Relaxed crystal structures

LaNiGe2 (Cmcm), relaxed in r2SCAN:
{"group": "Cmcm", "cell": {"a": 4.329, "b": 16.855, "c": 4.238}, "sites": [["La", "4c", 0, 0.1089, 0.25], ["Ni", "4c", 0, 0.3168, 0.25], ["Ge", "4c", 0, 0.4566, 0.25], ["Ge", "4c", 0, 0.75, 0.25]]}

LaRuSi2 (Cmcm), relaxed in r2SCAN:
{"group": "Cmcm", "cell": {"a": 4.383, "b": 17.15, "c": 4.133}, "sites": [["La", "4c", 0, 0.1059, 0.25], ["Ru", "4c", 0, 0.3202, 0.25], ["Si", "4c", 0, 0.4598, 0.25], ["Si", "4c", 0, 0.7514, 0.25]]}

LaIr2Si (Cmcm), relaxed in r2SCAN:
{"group": "Cmcm", "cell": {"a": 4.16, "b": 17.745, "c": 4.116}, "sites": [["La", "4c", 0, 0.0991, 0.25], ["Si", "4c", 0, 0.3207, 0.25], ["Ir", "4c", 0, 0.4553, 0.25], ["Ir", "4c", 0, 0.7508, 0.25]]}

LaOsIrSi (Cmcm), relaxed in r2SCAN:
{"group": "Cmcm", "cell": {"a": 4.274, "b": 17.358, "c": 4.154}, "sites": [["La", "4c", 0, 0.1019, 0.25], ["Si", "4c", 0, 0.3219, 0.25], ["Os", "4c", 0, 0.4661, 0.25], ["Ir", "4c", 0, 0.7505, 0.25]]}

LaOsIrSi (Cmcm), relaxed in r2SCAN:
{"group": "Cmcm", "cell": {"a": 4.227, "b": 17.353, "c": 4.173}, "sites": [["La", "4c", 0, 0.101, 0.25], ["Si", "4c", 0, 0.3184, 0.25], ["Ir", "4c", 0, 0.4585, 0.25], ["Os", "4c", 0, 0.751, 0.25]]}

LaIr2B (Cmcm), relaxed in r2SCAN:
{"group": "Cmcm", "cell": {"a": 4.046, "b": 16.579, "c": 3.969}, "sites": [["La", "4c", 0, 0.1015, 0.25], ["B", "4c", 0, 0.3078, 0.25], ["Ir", "4c", 0, 0.4402, 0.25], ["Ir", "4c", 0, 0.7497, 0.25]]}

LaPtSi2 (Cmcm), relaxed in r2SCAN:
{"group": "Cmcm", "cell": {"a": 4.366, "b": 16.893, "c": 4.271}, "sites": [["La", "4c", 0, 0.1057, 0.25], ["Pt", "4c", 0, 0.3192, 0.25], ["Si", "4c", 0, 0.4637, 0.25], ["Si", "4c", 0, 0.751, 0.25]]}
